Relaxed structures: Cmcm ZrSi2(001) on Pnma Ca2Ge(001)

4 cells of ZrSi2(001) on 3 of Ca2Ge(001), with [100] along [100]; the film is strained by +3.4% and −2.3% in the plane and −0.4% along its normal. The learned potential PET-MAD placed the film on the substrate, for up to three pairs of terminations. DFT then relaxed up to 6 Å on each side of the interface, with the rest of the substrate held and the rest of the film rigid, and the same atoms of each slab alone.

The interface (60 Ca, 30 Ge, 56 Si and 28 Zr atoms), relaxed in r2SCAN+rVV10:
174
Lattice="0 7.6155 0 -14.4684 0 0 0 0 48" pbc="T T F"
Ca -10.851 3.532 7.128
Ca -6.029 3.532 7.128
Ca -1.206 3.532 7.128
Ge -13.266 1.95 7.786
Ge -8.443 1.95 7.786
Ge -3.62 1.95 7.786
Ca -13.272 6.615 7.786
Ca -8.449 6.615 7.786
Ca -3.626 6.615 7.786
Ca -10.854 1.082 9.288
Ca -6.031 1.082 9.288
Ca -1.208 1.082 9.288
Ge -10.86 5.694 9.411
Ge -6.037 5.694 9.411
Ge -1.214 5.694 9.411
Ca -13.264 3.701 10.178
Ca -8.441 3.701 10.178
Ca -3.619 3.701 10.178
Ca -13.26 7.516 11.457
Ca -8.437 7.516 11.457
Ca -3.615 7.516 11.457
Ge -10.851 1.931 12.136
Ge -6.029 1.931 12.136
Ge -1.206 1.931 12.136
Ca -10.851 4.983 12.377
Ca -6.029 4.983 12.377
Ca -1.206 4.983 12.377
Ca -13.263 2.633 13.75
Ca -8.44 2.633 13.75
Ca -3.617 2.633 13.75
Ge -13.263 5.685 13.991
Ge -8.44 5.685 13.991
Ge -3.617 5.685 13.991
Ca -10.851 0.141 14.668
Ca -6.029 0.141 14.668
Ca -1.206 0.141 14.668
Ca -10.851 3.948 15.958
Ca -6.029 3.948 15.958
Ca -1.206 3.948 15.958
Ge -13.263 1.877 16.636
Ge -8.44 1.877 16.636
Ge -3.617 1.877 16.636
Ca -13.263 6.441 16.876
Ca -8.44 6.441 16.876
Ca -3.617 6.441 16.876
Ca -10.851 1.175 18.25
Ca -6.029 1.175 18.25
Ca -1.206 1.175 18.25
Ge -10.851 5.738 18.491
Ge -6.029 5.738 18.491
Ge -1.206 5.738 18.491
Ca -13.263 3.667 19.168
Ca -8.44 3.667 19.168
Ca -3.617 3.667 19.168
Ca -13.263 7.475 20.458
Ca -8.44 7.475 20.458
Ca -3.617 7.475 20.458
Ge -10.851 1.931 21.135
Ge -6.029 1.931 21.135
Ge -1.206 1.931 21.135
Ca -10.851 4.983 21.376
Ca -6.029 4.983 21.376
Ca -1.206 4.983 21.376
Ca -13.263 2.633 22.749
Ca -8.44 2.633 22.749
Ca -3.617 2.633 22.749
Ge -13.263 5.685 22.99
Ge -8.44 5.685 22.99
Ge -3.617 5.685 22.99
Ca -6.01 0.147 23.634
Ca -1.256 0.148 23.643
Ca -10.815 0.146 23.764
Ca -1.25 3.875 24.834
Ca -10.775 4.007 24.827
Ca -6 3.916 24.912
Ge -13.354 1.681 25.462
Ge -3.642 1.692 25.483
Ge -8.506 1.846 25.552
Ca -13.344 6.496 25.843
Ca -3.587 6.41 26.073
Ca -8.364 6.512 26.179
Ca -6.127 1.37 27.273
Ge -11.008 5.687 27.332
Ca -1.31 0.959 27.425
Ca -13.32 3.595 27.442
Ca -10.815 1.1 27.458
Ge -1.086 5.479 27.62
Ge -5.766 5.225 27.739
Ca -3.335 3.441 27.836
Ca -8.88 3.676 28.051
Si -4.175 1.343 29.717
Si -11.39 3.287 29.704
Si -4.086 5.346 29.723
Si -11.279 6.968 29.695
Si -0.966 3.232 29.82
Si -8.202 1.356 29.864
Zr -13.39 5.314 29.894
Si -1.029 7.053 29.923
Zr -13.402 1.317 29.953
Zr -6.186 3.351 30.026
Zr -6.231 7.058 29.984
Si -8.211 5.271 30.24
Zr -10.448 1.373 31.586
Si -12.723 3.283 31.647
Zr -3.197 3.299 31.56
Si -1.092 5.195 31.596
Zr -3.211 7.146 31.621
Si -5.461 1.393 31.699
Si -1.071 1.423 31.65
Si -8.336 3.241 31.68
Zr -10.459 5.16 31.674
Si -5.471 5.219 31.711
Si -12.698 7.093 31.697
Si -8.349 7.164 31.71
Zr -13.422 1.385 33.517
Si -8.319 1.399 33.506
Si -3.888 1.404 33.489
Si -11.166 3.271 33.474
Zr -6.191 3.293 33.516
Si -1.075 3.28 33.46
Zr -13.427 5.197 33.488
Si -8.305 5.198 33.516
Si -3.883 5.202 33.472
Si -11.133 7.102 33.48
Zr -6.192 7.112 33.516
Si -1.066 7.078 33.458
Zr -10.417 1.391 35.324
Si -5.469 1.39 35.324
Si -1.084 1.393 35.326
Si -12.703 3.294 35.324
Si -8.318 3.297 35.326
Zr -3.183 3.294 35.324
Zr -10.417 5.198 35.324
Si -5.469 5.198 35.324
Si -1.084 5.201 35.326
Si -12.703 7.102 35.324
Si -8.318 7.105 35.326
Zr -3.183 7.102 35.324
Zr -13.441 1.388 37.124
Si -8.307 1.387 37.112
Zr -6.207 3.292 37.124
Si -1.073 3.291 37.112
Zr -13.441 5.196 37.124
Si -8.307 5.195 37.112
Zr -6.207 7.1 37.124
Si -1.073 7.098 37.112
Si -3.894 1.391 37.153
Si -11.129 3.294 37.153
Si -3.894 5.198 37.153
Si -11.129 7.102 37.153
Zr -10.433 1.389 39.02
Si -5.447 1.39 38.964
Si -1.074 1.392 39.004
Si -12.681 3.294 38.964
Si -8.309 3.296 39.004
Zr -3.198 3.293 39.02
Zr -10.433 5.197 39.02
Si -5.447 5.198 38.964
Si -1.074 5.199 39.004
Si -12.681 7.102 38.964
Si -8.309 7.103 39.004
Zr -3.198 7.101 39.02
Si -8.2 1.388 40.621
Si -0.966 3.292 40.621
Si -8.2 5.196 40.621
Si -0.966 7.099 40.621
Zr -13.395 1.389 40.72
Zr -6.161 3.292 40.72
Zr -13.395 5.196 40.72
Zr -6.161 7.1 40.72
Si -4.154 1.39 40.93
Si -11.388 3.294 40.93
Si -4.154 5.198 40.93
Si -11.388 7.102 40.93

The strained slab of Cmcm ZrSi2(001) alone (56 Si and 28 Zr atoms), relaxed in r2SCAN+rVV10:
84
Lattice="0 7.6155 0 -14.4684 0 0 0 0 25.6" pbc="T T F"
Si -4.141 1.379 7.216
Si -11.375 3.283 7.216
Si -4.14 5.186 7.216
Si -11.374 7.09 7.216
Zr -13.375 1.378 7.387
Si -8.227 1.379 7.434
Zr -6.141 3.283 7.387
Si -0.993 3.283 7.434
Zr -13.375 5.187 7.387
Si -8.227 5.187 7.434
Zr -6.141 7.09 7.387
Si -0.994 7.09 7.434
Zr -10.453 1.379 9.094
Si -1.073 1.379 9.062
Si -8.307 3.283 9.062
Zr -3.218 3.283 9.094
Zr -10.453 5.186 9.094
Si -1.073 5.187 9.062
Si -8.307 7.091 9.062
Zr -3.219 7.09 9.094
Si -5.477 1.379 9.154
Si -12.712 3.283 9.154
Si -5.476 5.186 9.154
Si -12.71 7.09 9.154
Zr -13.42 1.378 10.985
Si -8.303 1.378 10.965
Si -3.908 1.379 10.955
Si -11.142 3.283 10.955
Zr -6.186 3.283 10.985
Si -1.069 3.282 10.965
Zr -13.421 5.186 10.985
Si -8.303 5.186 10.965
Si -3.907 5.186 10.956
Si -11.141 7.09 10.956
Zr -6.186 7.09 10.985
Si -1.069 7.09 10.965
Zr -10.412 1.379 12.802
Si -5.463 1.378 12.802
Si -1.078 1.382 12.804
Si -12.698 3.282 12.802
Si -8.312 3.285 12.804
Zr -3.178 3.283 12.802
Zr -10.412 5.186 12.802
Si -5.463 5.186 12.802
Si -1.078 5.189 12.804
Si -12.698 7.09 12.802
Si -8.312 7.093 12.804
Zr -3.178 7.09 12.802
Zr -13.435 1.376 14.602
Si -8.302 1.375 14.59
Si -3.889 1.379 14.631
Si -11.123 3.283 14.631
Zr -6.201 3.28 14.602
Si -1.068 3.279 14.59
Zr -13.435 5.184 14.602
Si -8.302 5.183 14.59
Si -3.889 5.186 14.631
Si -11.123 7.09 14.631
Zr -6.201 7.088 14.602
Si -1.068 7.087 14.59
Si -5.442 1.378 16.442
Si -12.676 3.282 16.442
Si -5.442 5.186 16.442
Si -12.676 7.09 16.442
Zr -10.427 1.377 16.499
Si -1.069 1.38 16.482
Si -8.303 3.284 16.482
Zr -3.193 3.281 16.499
Zr -10.427 5.185 16.499
Si -1.069 5.188 16.482
Si -8.303 7.092 16.482
Zr -3.193 7.089 16.499
Si -8.195 1.376 18.099
Si -0.96 3.28 18.099
Si -8.195 5.184 18.099
Si -0.96 7.088 18.099
Zr -13.389 1.377 18.198
Zr -6.155 3.281 18.198
Zr -13.389 5.184 18.198
Zr -6.155 7.088 18.198
Si -4.148 1.378 18.408
Si -11.383 3.282 18.408
Si -4.148 5.186 18.408
Si -11.383 7.09 18.408
